Relaxed structures from a DFT study of a Ga vacancy near the interface of Al2O3 on GaN(0001)

They can include metastable forms and reference structures, such as a clean host or a free molecule. Learned potentials proposed many of the starting structures, and made any amorphous part.

A periodic cell (Al52Ga74H4N75O79, charge +3), relaxed in r2SCAN:
284
Lattice="11.4785 0 0 -0.4415 11.47 0 -0.3313 -0.3754 23.6772" pbc="T T T"
N 7.86 5.498 0.049
N 0.792 10.1 0.034
N 8.734 2.459 0.111
N 2.53 3.998 0.059
N 10.938 4.785 0.11
N 6.538 0.176 0.228
N 0.333 1.69 0.19
N 4.756 6.26 0.17
N 6.964 8.555 0.16
N 3.907 9.374 0.181
N 1.68 7.067 0.295
N 10.032 7.836 0.293
N 9.153 10.892 0.289
Ga 5.157 1.484 0.655
Ga 2.157 2.188 0.677
Ga 10.466 3.005 0.749
Ga 7.351 3.738 0.66
Ga 4.313 4.46 0.726
Ga 1.212 5.205 0.729
Ga 2.54 10.632 0.729
Ga 8.297 0.734 0.838
Ga 9.571 6.009 0.794
Ga 6.566 6.752 0.761
Ga 3.518 7.587 0.757
Ga 0.305 8.394 0.788
Ga 5.676 9.836 0.808
Ga 10.96 11.344 0.794
Ga 8.681 9.091 0.887
N 5.18 1.442 2.661
N 2.106 2.202 2.669
N 10.501 2.972 2.717
N 7.393 3.732 2.676
N 4.302 4.49 2.712
N 1.222 5.249 2.743
N 6.532 6.791 2.738
N 2.531 10.618 2.707
N 10.954 11.368 2.744
N 8.287 0.693 2.773
N 9.618 6.025 2.76
N 3.454 7.569 2.76
N 0.342 8.342 2.767
N 8.734 9.089 2.82
N 5.652 9.857 2.759
Ga 1.667 7.053 2.976
Ga 6.508 0.194 3.345
Ga 3.43 0.933 3.321
Ga 0.347 1.69 3.345
Ga 8.719 2.483 3.348
Ga 5.642 3.211 3.314
Ga 2.557 3.961 3.326
Ga 7.844 5.497 3.344
Ga 4.778 6.258 3.322
Ga 3.874 9.386 3.334
Ga 10.917 4.744 3.355
Ga 10.066 7.807 3.435
Ga 6.964 8.575 3.394
Ga 0.791 10.112 3.44
Ga 9.177 10.887 3.387
N 6.516 0.199 5.306
N 3.433 0.931 5.296
N 0.334 1.699 5.319
N 8.72 2.468 5.318
N 5.632 3.23 5.29
N 2.543 3.985 5.31
N 10.919 4.745 5.331
N 7.85 5.502 5.31
N 4.753 6.277 5.298
N 3.866 9.38 5.306
N 0.788 10.155 5.349
N 9.172 10.889 5.347
N 10.022 7.794 5.364
N 6.959 8.594 5.351
Ga 5.185 1.452 5.94
Ga 7.395 3.731 5.947
Ga 4.322 4.484 5.936
Ga 6.586 6.796 5.941
Ga 8.284 0.68 5.958
Ga 2.099 2.137 5.964
Ga 10.462 2.916 5.975
Ga 9.605 6.045 5.965
Ga 3.751 7.674 6.026
Ga 8.769 9.1 5.961
Ga 5.674 9.912 5.952
Ga 2.507 10.625 5.962
Ga 10.94 11.357 5.972
Ga 1.124 4.918 6.092
N 0.429 8.17 6.431
N 0.295 8.296 7.609
N -0.099 -0.091 7.946
N 8.284 0.666 7.915
N 5.17 1.448 7.889
N 2.084 2.191 7.929
N 10.505 2.957 7.938
N 7.405 3.731 7.9
N 4.306 4.507 7.873
N 9.593 6.006 7.921
N 6.538 6.815 7.888
N 3.427 7.575 7.882
N 8.747 9.103 7.925
N 5.613 9.885 7.898
N 2.528 10.625 7.919
N 1.2 5.239 7.959
Ga 5.637 3.219 8.518
Ga 4.804 6.264 8.518
Ga 6.944 8.626 8.53
Ga 6.507 0.21 8.57
Ga 3.438 0.946 8.593
Ga 0.327 1.689 8.645
Ga 8.721 2.442 8.559
Ga 2.602 3.93 8.58
Ga 10.851 4.731 8.633
Ga 7.812 5.5 8.576
Ga 1.803 6.924 8.615
Ga 9.854 7.74 8.64
Ga 3.864 9.398 8.574
Ga 9.172 10.889 8.605
Ga 0.819 10.282 8.674
N 5.623 3.25 10.433
N 4.771 6.319 10.417
N 6.475 0.252 10.507
N 3.389 0.916 10.535
N 8.735 2.449 10.487
N 2.595 3.973 10.509
N 7.806 5.534 10.526
N 1.687 7.026 10.518
N 10.063 7.755 10.527
N 6.976 8.668 10.451
N 3.846 9.371 10.483
N 9.206 10.888 10.538
N 0.336 1.628 10.625
N 10.866 4.739 10.573
N 0.787 10.004 10.56
Ga 1.211 5.196 11.032
Ga 7.385 3.713 11.068
Ga 4.379 4.549 11.098
Ga 6.506 6.87 11.101
Ga 3.5 7.595 11.112
Ga 8.749 9.126 11.127
Ga 5.629 9.932 11.094
Ga 8.263 0.673 11.204
Ga 5.137 1.519 11.189
Ga 2.115 2.199 11.219
Ga 10.464 2.913 11.182
Ga 2.54 10.607 11.233
Ga 9.522 6.008 11.318
Ga 0.323 8.232 11.267
Ga -0.535 11.274 11.335
H 8.295 0.588 12.732
O 1.115 5.039 12.843
O 6.582 7.405 12.846
O 4.751 1.954 12.948
O 7.314 3.352 12.874
O 4.799 4.791 12.913
O 3.878 7.515 12.893
O 9.081 8.946 12.925
O 5.303 10.024 12.887
O 1.832 2.454 13.029
O 10.398 3.012 13.092
O 9.037 6.13 13.141
O 0.234 7.832 13.127
O -0.244 10.693 13.092
O 2.536 10.81 13.083
Al 8.137 7.672 13.7
Al 5.608 3.306 13.764
Al 0.52 3.597 13.815
Al 5.292 8.419 13.836
Al 8.72 2.911 13.914
Al 4.054 6.072 13.925
Al 0.861 6.387 13.962
Al 4.131 10.94 13.98
Al 10.563 9.193 14.109
Al 1.131 11.102 14.338
Al 2.876 2.375 14.493
O 8.673 1.331 14.751
O -0.258 5.229 14.839
O 2.457 6.188 14.754
Al 9.362 5.743 14.938
O 6.965 8.646 14.859
O 5.567 0.496 15.012
O 4.134 3.595 14.983
O 4.25 9.451 14.986
O 5.088 6.883 15.068
O 9.649 7.636 15.097
O 3.1 0.698 15.165
O 0.449 0.752 15.222
O 6.679 2.987 15.22
O 8.98 4.037 15.19
O 0.696 9.559 15.217
O 9.442 10.264 15.22
O 1.401 3.118 15.337
Al 10.166 0.52 15.397
Al 7.052 1.184 15.606
O 7.542 5.971 15.65
Al 7.961 9.663 15.953
Al 6.506 7.34 16.145
Al 7.458 4.246 16.286
Al 4.535 0.855 16.51
Al 2.469 6.527 16.492
O 7.268 11.116 16.577
Al 0.654 2.024 16.651
Al 4.326 3.969 16.718
Al -0.106 5.153 16.652
Al 4.095 9.193 16.68
O 10.341 1.552 16.818
O 0.752 6.668 16.785
O 2.644 8.23 16.853
Al 0.958 8.969 16.876
O 9.758 5.844 16.961
Al 9.598 7.624 17.046
O 7.959 8.289 17.087
O 6.165 1.47 17.216
O 3.807 2.368 17.261
O 5.906 4.545 17.346
O 3.192 5.211 17.411
O 5.34 8.075 17.364
O 10.734 8.92 17.435
O 0.127 3.654 17.514
O 4 10.78 17.479
O 8.497 3.85 17.772
Al 9.505 2.463 18.041
Al 7.135 0.376 18.096
O 1.53 1.422 18.135
O 1.537 9.825 18.452
Al 9.054 5.373 18.711
O 8.49 1.187 18.772
Al 3.276 2.31 18.949
O 9.68 7.213 19.011
Al 5.07 7.687 19.073
Al 10.28 9.347 19.109
Al 1.545 -0.033 19.181
Al 5.88 4.64 19.175
O 5.912 10.801 19.271
O -0.624 11.055 19.291
Al 0.316 3.487 19.378
O 2.149 3.678 19.408
Al 2.916 5.334 19.377
O 4.637 6.017 19.42
O 1.643 6.647 19.427
O 8.691 10.137 19.386
Al 4.103 10.662 19.378
O 10.555 2.228 19.476
O 10.689 4.964 19.488
O 3.745 8.822 19.454
O 3.392 0.599 19.605
Al 1.934 8.451 19.646
Al 9.872 0.524 19.691
O 4.807 3.269 19.654
O 7.516 5.213 19.704
Al -0.216 6.682 19.838
Al 7.119 9.691 19.876
O 6.497 8.1 19.95
O 0.097 8.518 20.086
O 1.581 -0.29 21.131
O 6.722 2.065 21.348
O 0.522 3.613 21.318
O 3.026 5.166 21.312
O 3.982 10.631 21.338
O 9.337 0.645 21.424
Al 5.234 2.932 21.522
O 5.796 4.761 21.543
O 2.028 8.633 21.478
O 3.415 2.285 21.56
O 8.942 3.858 21.58
Al 7.588 5.131 21.632
O 10.787 6.333 21.581
Al 3.161 0.459 21.661
O 8.012 6.915 21.735
Al 0.468 9.592 21.75
O 7.239 9.762 21.65
Al 2.234 3.64 21.815
O 4.83 7.641 21.759
O 10.026 9.268 21.762
Al 8.337 2.132 21.893
Al 10.59 4.522 21.879
Al 6.629 8.073 21.885
Al 4.479 5.895 21.969
Al 3.661 9.005 21.985
Al 9.614 7.534 22.137
Al 8.764 10.486 22.139
H -0.025 1.289 22.845
H 6.242 -0.228 22.883
H 1.342 6.726 22.948
N 3.089 0.51 23.651
N 5.261 2.863 23.657

A periodic cell (Al52Ga74H4N75O79, charge +3), relaxed in r2SCAN:
284
Lattice="11.4785 0 0 -0.4415 11.47 0 -0.3313 -0.3754 23.6772" pbc="T T T"
N 5.591 3.239 0.007
N 0.792 10.089 0.037
N 8.73 2.464 0.121
N 2.523 4.005 0.067
N 10.943 4.787 0.109
N 7.855 5.5 0.062
N 6.532 0.174 0.236
N 0.331 1.691 0.186
N 4.746 6.265 0.176
N 1.681 7.062 0.242
N 6.961 8.555 0.16
N 3.904 9.366 0.179
N 10.039 7.836 0.298
N 9.147 10.897 0.282
Ga 5.15 1.482 0.668
Ga 2.153 2.198 0.685
Ga 7.347 3.743 0.676
Ga 4.298 4.474 0.742
Ga 2.542 10.626 0.723
Ga 8.292 0.736 0.844
Ga 10.47 3.013 0.756
Ga 1.215 5.241 0.772
Ga 9.577 6.007 0.787
Ga 6.548 6.756 0.77
Ga 3.476 7.58 0.799
Ga 0.342 8.359 0.811
Ga 5.663 9.83 0.815
Ga 10.96 11.339 0.778
Ga 8.681 9.092 0.873
N 5.179 1.442 2.672
N 2.106 2.2 2.67
N 10.498 2.969 2.719
N 7.393 3.733 2.689
N 4.3 4.492 2.716
N 1.22 5.258 2.722
N 6.529 6.791 2.741
N 3.438 7.567 2.742
N 2.542 10.619 2.699
N 10.946 11.373 2.73
N 8.282 0.695 2.779
N 9.616 6.014 2.751
N 0.36 8.327 2.762
N 8.725 9.098 2.805
N 5.649 9.857 2.763
Ga 3.422 0.931 3.334
Ga 5.634 3.216 3.329
Ga 2.539 3.974 3.35
Ga 6.504 0.185 3.365
Ga 0.349 1.691 3.35
Ga 8.725 2.485 3.369
Ga 10.944 4.743 3.378
Ga 7.845 5.505 3.357
Ga 4.758 6.276 3.35
Ga 1.674 7.036 3.389
Ga 10.072 7.807 3.384
Ga 6.962 8.572 3.4
Ga 3.871 9.355 3.362
Ga 0.792 10.105 3.393
Ga 9.177 10.89 3.391
N 6.511 0.186 5.318
N 3.419 0.942 5.299
N 0.334 1.698 5.316
N 8.729 2.47 5.329
N 5.634 3.226 5.293
N 2.532 3.97 5.314
N 10.934 4.736 5.339
N 7.837 5.512 5.313
N 4.763 6.29 5.309
N 1.788 6.908 5.282
N 9.893 7.757 5.283
N 6.958 8.595 5.347
N 3.871 9.359 5.321
N 0.82 10.285 5.284
N 9.171 10.889 5.347
Ga 4.302 4.503 5.927
Ga 11.366 -0.093 6.007
Ga 8.275 0.687 5.966
Ga 5.183 1.45 5.954
Ga 2.087 2.189 5.982
Ga 10.489 2.961 5.991
Ga 7.397 3.733 5.961
Ga 1.199 5.261 6.007
Ga 9.622 6.016 5.985
Ga 6.533 6.805 5.957
Ga 3.417 7.584 5.967
Ga 8.753 9.108 5.987
Ga 5.629 9.882 5.967
Ga 2.545 10.611 5.991
N 8.286 0.668 7.919
N 5.17 1.448 7.895
N 2.09 2.193 7.935
N 10.511 2.952 7.946
N 7.409 3.735 7.905
N 4.308 4.508 7.867
N 9.6 6.012 7.924
N 6.541 6.812 7.894
N 3.427 7.571 7.904
N 8.75 9.095 7.93
N 5.623 9.883 7.91
N 2.534 10.628 7.928
N -0.088 -0.088 7.954
N 1.211 5.249 7.965
N 0.336 8.314 8.176
Ga 5.629 3.23 8.511
Ga 4.77 6.293 8.496
Ga 6.965 8.614 8.526
Ga 6.506 0.201 8.563
Ga 3.422 0.93 8.594
Ga 0.342 1.674 8.643
Ga 8.733 2.449 8.553
Ga 2.571 3.969 8.552
Ga 10.902 4.743 8.602
Ga 7.835 5.521 8.572
Ga 1.689 7.035 8.582
Ga 10.034 7.782 8.58
Ga 3.86 9.356 8.555
Ga 0.787 10.108 8.605
Ga 9.185 10.881 8.587
N 5.63 3.248 10.429
N 4.786 6.314 10.411
N 6.983 8.664 10.45
N 6.486 0.25 10.508
N 3.397 0.916 10.538
N 8.742 2.442 10.488
N 2.604 3.965 10.502
N 7.815 5.528 10.525
N 10.057 7.746 10.55
N 3.853 9.369 10.482
N 9.218 10.881 10.532
N 0.343 1.631 10.626
N 10.876 4.738 10.562
N 1.709 7.014 10.573
N 0.797 10.017 10.59
Ga 1.228 5.203 11.022
Ga 7.387 3.717 11.059
Ga 4.375 4.553 11.083
Ga 6.509 6.862 11.091
Ga 3.496 7.582 11.105
Ga 8.756 9.113 11.11
Ga 5.626 9.922 11.08
Ga 8.269 0.672 11.178
Ga 5.137 1.522 11.182
Ga 2.124 2.206 11.213
Ga 10.476 2.927 11.167
Ga 2.545 10.605 11.226
Ga 9.534 6.002 11.305
Ga 0.34 8.222 11.264
Ga -0.52 11.284 11.319
H 8.344 0.54 12.717
O 1.113 5.023 12.842
O 6.599 7.392 12.839
O 4.771 1.945 12.945
O 7.322 3.345 12.866
O 4.801 4.784 12.906
O 3.904 7.513 12.891
O 9.091 8.946 12.917
O 5.337 10.014 12.882
O 1.837 2.441 13.033
O 10.402 3.005 13.086
O 9.047 6.119 13.143
O 0.233 7.838 13.149
O -0.232 10.705 13.088
O 2.558 10.813 13.088
Al 8.152 7.661 13.689
Al 5.611 3.308 13.753
Al 0.523 3.588 13.805
Al 5.31 8.401 13.823
Al 8.73 2.915 13.899
Al 4.058 6.069 13.918
Al 0.862 6.376 13.949
Al 4.16 10.913 13.958
Al 10.586 9.179 14.101
Al 1.153 11.116 14.336
Al 2.87 2.38 14.499
O 8.668 1.319 14.713
O 2.458 6.19 14.749
O -0.26 5.228 14.839
Al 9.368 5.735 14.933
O 6.977 8.633 14.851
O 5.559 0.487 15.003
O 4.134 3.594 14.977
O 4.269 9.437 14.98
O 5.098 6.867 15.067
O 9.654 7.632 15.098
O 3.082 0.713 15.186
O 0.442 0.758 15.203
O 6.679 2.981 15.214
O 8.985 4.025 15.191
O 0.707 9.578 15.221
O 9.45 10.256 15.201
O 1.394 3.123 15.342
Al 10.163 0.515 15.375
Al 7.046 1.18 15.589
O 7.55 5.963 15.652
Al 7.969 9.655 15.94
Al 6.512 7.333 16.138
Al 7.461 4.239 16.28
Al 4.525 0.849 16.498
Al 2.464 6.523 16.488
Al 0.645 2.016 16.641
Al -0.108 5.138 16.647
O 7.278 11.115 16.559
Al 4.325 3.971 16.707
Al 4.097 9.185 16.672
O 10.327 1.536 16.804
O 0.755 6.64 16.808
O 2.638 8.23 16.849
Al 0.966 8.995 16.878
O 9.759 5.839 16.964
Al 9.607 7.62 17.036
O 7.967 8.29 17.085
O 6.162 1.458 17.203
O 3.811 2.37 17.256
O 5.907 4.541 17.336
O 3.197 5.211 17.408
O 5.344 8.071 17.36
O 10.742 8.919 17.433
O 0.099 3.634 17.513
O 3.995 10.775 17.471
O 8.493 3.845 17.773
Al 9.512 2.462 18.032
Al 7.138 0.37 18.079
O 1.529 1.418 18.128
O 1.541 9.832 18.458
Al 9.055 5.372 18.703
O 8.485 1.187 18.766
Al 3.258 2.306 18.929
O 9.681 7.215 19.009
Al 5.071 7.684 19.067
Al 10.276 9.339 19.108
Al 1.538 -0.032 19.186
Al 5.879 4.642 19.154
O 5.91 10.8 19.259
O -0.629 11.05 19.292
Al 0.311 3.484 19.378
O 2.144 3.677 19.393
Al 2.916 5.331 19.372
O 4.64 6.013 19.415
O 1.646 6.645 19.436
O 3.747 8.819 19.448
O 8.688 10.137 19.39
Al 4.098 10.66 19.368
O 10.553 2.22 19.475
O 10.687 4.961 19.487
O 3.39 0.605 19.607
O 4.809 3.27 19.648
Al 1.935 8.45 19.645
Al 9.865 0.521 19.687
O 7.511 5.211 19.701
Al -0.215 6.68 19.834
O 6.498 8.095 19.948
Al 7.113 9.69 19.871
O 0.096 8.517 20.086
O 1.577 -0.285 21.135
O 0.521 3.611 21.316
O 3.03 5.157 21.307
O 3.981 10.63 21.335
O 9.323 0.649 21.422
O 6.705 2.067 21.376
Al 5.218 2.945 21.496
O 2.029 8.64 21.473
O 3.419 2.291 21.571
O 8.936 3.859 21.583
O 5.792 4.761 21.559
Al 7.584 5.133 21.619
O 10.781 6.331 21.575
O 7.231 9.761 21.647
Al 3.162 0.459 21.657
O 8.011 6.914 21.741
Al 2.228 3.645 21.832
O 4.829 7.639 21.756
O 10.021 9.269 21.763
Al 0.468 9.589 21.751
Al 8.334 2.137 21.899
Al 10.592 4.523 21.883
Al 6.625 8.071 21.881
Al 4.471 5.897 21.98
Al 3.66 9.003 21.987
Al 9.619 7.534 22.14
Al 8.756 10.486 22.13
H -0.023 1.298 22.841
H 6.229 -0.226 22.891
H 1.346 6.72 22.898
N 3.087 0.514 23.654

A periodic cell (Al52Ga74H4N75O79, charge +4, net moment 1 μB), relaxed in r2SCAN:
284
Lattice="11.4785 0 0 -0.4415 11.47 0 -0.3313 -0.3754 23.6772" pbc="T T T"
N 0.812 10.103 0.041
N 8.746 2.458 0.115
N 2.545 4.003 0.052
N 10.949 4.791 0.11
N 7.879 5.5 0.07
N 6.554 0.177 0.229
N 0.347 1.697 0.177
N 4.774 6.261 0.17
N 6.992 8.555 0.177
N 3.931 9.376 0.171
N 1.7 7.069 0.299
N 10.054 7.835 0.314
N 9.162 10.884 0.299
Ga 5.175 1.488 0.644
Ga 2.173 2.195 0.659
Ga 10.478 3.009 0.736
Ga 7.364 3.737 0.657
Ga 4.327 4.462 0.717
Ga 1.226 5.205 0.718
Ga 3.541 7.591 0.745
Ga 2.571 10.639 0.699
Ga 8.311 0.734 0.837
Ga 9.589 6.009 0.797
Ga 6.58 6.751 0.76
Ga 0.332 8.393 0.776
Ga 5.698 9.836 0.8
Ga 10.971 11.354 0.766
Ga 8.705 9.086 0.903
N 5.204 1.444 2.658
N 2.12 2.205 2.661
N 10.511 2.974 2.712
N 7.412 3.733 2.682
N 4.315 4.493 2.709
N 1.233 5.252 2.743
N 6.55 6.792 2.743
N 2.575 10.63 2.683
N 10.964 11.382 2.724
N 8.307 0.685 2.779
N 9.642 6.038 2.798
N 3.481 7.574 2.753
N 0.385 8.349 2.787
N 5.685 9.853 2.761
N 8.783 9.066 2.872
Ga 1.708 7.045 2.981
Ga 6.526 0.193 3.343
Ga 3.454 0.948 3.304
Ga 0.362 1.701 3.328
Ga 8.732 2.48 3.345
Ga 5.655 3.215 3.306
Ga 2.571 3.963 3.319
Ga 7.853 5.497 3.334
Ga 4.795 6.256 3.316
Ga 3.904 9.387 3.319
Ga 0.83 10.147 3.333
Ga 10.937 4.734 3.354
Ga 10.131 7.798 3.418
Ga 6.987 8.566 3.397
Ga 9.198 10.889 3.388
N 6.524 0.19 5.306
N 3.443 0.944 5.285
N 0.344 1.7 5.311
N 8.721 2.461 5.317
N 5.633 3.234 5.283
N 2.539 3.988 5.301
N 10.914 4.726 5.329
N 7.851 5.514 5.305
N 4.761 6.278 5.291
N 3.888 9.378 5.293
N 0.851 10.348 5.251
N 7.008 8.577 5.359
N 9.189 10.872 5.355
N 10.249 7.811 5.549
Ga 5.2 1.457 5.941
Ga 4.318 4.486 5.936
Ga 11.356 -0.063 6.002
Ga 8.28 0.681 5.968
Ga 2.11 2.151 5.971
Ga 10.46 2.904 5.983
Ga 7.387 3.719 5.954
Ga 9.565 5.912 6.026
Ga 6.571 6.79 5.964
Ga 3.75 7.67 6.021
Ga 8.742 9.135 6.047
Ga 5.693 9.904 5.959
Ga 2.59 10.647 5.976
Ga 1.123 4.921 6.096
N 0.004 7.788 6.202
N 0.069 7.953 7.465
N 11.363 -0.099 7.948
N 8.272 0.661 7.917
N 5.161 1.442 7.884
N 2.073 2.186 7.928
N 10.486 2.943 7.936
N 7.384 3.722 7.899
N 4.287 4.501 7.866
N 9.536 5.967 7.935
N 6.499 6.809 7.896
N 3.382 7.576 7.857
N 5.59 9.878 7.895
N 2.515 10.623 7.91
N 1.18 5.215 7.956
N 8.694 9.11 7.961
Ga 5.616 3.218 8.524
Ga 4.749 6.263 8.52
Ga 1.662 7.005 8.496
Ga 6.492 0.201 8.577
Ga 3.435 0.96 8.604
Ga 8.701 2.438 8.571
Ga 2.58 3.942 8.583
Ga 10.835 4.719 8.642
Ga 7.765 5.492 8.601
Ga 9.876 7.746 8.602
Ga 6.908 8.615 8.557
Ga 3.844 9.381 8.576
Ga 9.148 10.889 8.636
Ga 0.316 1.702 8.661
Ga 0.828 10.359 8.718
N 5.605 3.247 10.434
N 4.741 6.317 10.413
N 1.646 7.042 10.447
N 6.459 0.248 10.506
N 3.372 0.915 10.536
N 8.719 2.447 10.492
N 2.577 3.974 10.507
N 7.775 5.532 10.538
N 10.036 7.753 10.506
N 6.949 8.664 10.466
N 3.824 9.369 10.479
N 0.32 1.629 10.629
N 10.845 4.739 10.571
N 0.768 10.012 10.567
N 9.188 10.889 10.554
Ga 1.197 5.219 11.006
Ga 7.366 3.71 11.079
Ga 4.358 4.546 11.101
Ga 6.471 6.867 11.116
Ga 3.452 7.586 11.09
Ga 8.731 9.114 11.126
Ga 5.606 9.929 11.102
Ga 8.241 0.673 11.22
Ga 5.125 1.516 11.194
Ga 2.102 2.206 11.224
Ga 10.447 2.919 11.191
Ga 0.297 8.22 11.248
Ga 2.532 10.604 11.248
Ga 9.5 6.015 11.312
Ga -0.559 11.28 11.357
H 8.264 0.585 12.746
O 1.108 5.054 12.821
O 7.306 3.345 12.878
O 4.794 4.787 12.911
O 6.56 7.409 12.854
O 3.856 7.516 12.874
O 9.069 8.945 12.923
O 5.279 10.037 12.889
O 4.747 1.942 12.952
O 1.827 2.462 13.031
O 10.393 3.018 13.094
O 9.024 6.135 13.137
O 0.226 7.837 13.11
O -0.256 10.7 13.102
O 2.52 10.815 13.086
Al 8.121 7.674 13.702
Al 5.603 3.3 13.771
Al 0.519 3.614 13.811
Al 5.27 8.432 13.836
Al 8.716 2.915 13.923
Al 4.049 6.08 13.913
Al 0.862 6.397 13.947
Al 4.114 10.966 13.991
Al 10.553 9.189 14.112
Al 1.125 11.094 14.349
Al 2.867 2.374 14.498
O 2.454 6.185 14.746
O 8.679 1.335 14.755
O -0.254 5.239 14.832
Al 9.363 5.751 14.932
O 6.955 8.655 14.86
O 5.575 0.501 15.021
O 4.133 3.587 14.983
O 4.235 9.464 14.986
O 5.072 6.894 15.066
O 9.646 7.639 15.095
O 0.457 0.746 15.243
O 3.111 0.694 15.161
O 6.684 2.991 15.223
O 8.982 4.047 15.191
O 0.692 9.543 15.214
O 9.441 10.267 15.222
O 1.395 3.123 15.335
Al 10.17 0.524 15.409
Al 7.059 1.189 15.613
O 7.541 5.982 15.646
Al 7.958 9.669 15.953
Al 6.5 7.346 16.14
Al 7.461 4.255 16.284
Al 4.546 0.861 16.517
Al 2.481 6.531 16.483
Al -0.096 5.169 16.646
O 7.276 11.124 16.586
Al 0.654 2.038 16.658
Al 4.327 3.972 16.715
Al 4.097 9.201 16.68
O 10.342 1.573 16.821
O 0.759 6.691 16.774
O 2.656 8.229 16.86
Al 0.957 8.939 16.87
O 9.767 5.849 16.966
Al 9.593 7.628 17.046
O 7.957 8.295 17.09
O 6.172 1.478 17.226
O 3.81 2.372 17.262
O 5.907 4.554 17.34
O 3.193 5.214 17.412
O 5.342 8.082 17.366
O 10.733 8.919 17.436
O 0.149 3.679 17.523
O 4.007 10.785 17.487
O 8.497 3.856 17.776
Al 7.138 0.38 18.102
O 1.536 1.439 18.147
Al 9.495 2.465 18.05
O 1.54 9.82 18.45
Al 9.062 5.377 18.714
O 8.493 1.184 18.787
Al 3.277 2.313 18.948
O 9.685 7.208 19.019
Al 5.082 7.689 19.073
Al 10.293 9.355 19.104
Al 1.554 -0.033 19.174
Al 5.888 4.643 19.163
O 5.922 10.797 19.275
O -0.614 11.062 19.287
Al 0.323 3.486 19.379
O 2.161 3.683 19.43
Al 2.921 5.343 19.373
O 4.646 6.019 19.426
O 1.641 6.65 19.427
O 8.707 10.137 19.412
Al 4.114 10.665 19.378
O 10.556 2.234 19.478
O 10.685 4.959 19.525
O 3.756 8.822 19.474
O 3.399 0.602 19.608
Al 1.94 8.453 19.644
Al 9.882 0.527 19.698
O 4.821 3.272 19.654
O 7.52 5.215 19.708
Al -0.213 6.687 19.846
Al 7.129 9.689 19.878
O 6.51 8.096 19.955
O 0.1 8.526 20.094
O 1.59 -0.289 21.134
O 0.529 3.603 21.328
O 3.033 5.18 21.317
O 3.996 10.637 21.339
O 9.353 0.644 21.436
O 6.73 2.056 21.357
Al 5.247 2.932 21.51
O 2.037 8.631 21.482
Al 3.174 0.464 21.645
O 3.432 2.29 21.562
O 8.946 3.857 21.59
O 5.81 4.758 21.559
Al 7.598 5.13 21.622
O 10.806 6.342 21.597
Al 0.479 9.592 21.742
O 7.245 9.76 21.658
Al 2.247 3.645 21.795
O 8.028 6.912 21.75
O 4.852 7.641 21.771
O 10.039 9.267 21.788
Al 8.347 2.13 21.892
Al 10.598 4.526 21.858
Al 6.646 8.07 21.887
Al 4.495 5.896 21.962
Al 3.678 9.005 21.964
Al 9.628 7.535 22.148
Al 8.771 10.481 22.139
H -0.01 1.306 22.832
H 6.26 -0.227 22.883
H 1.36 6.729 22.951
N 3.107 0.519 23.643
N 5.277 2.865 23.663
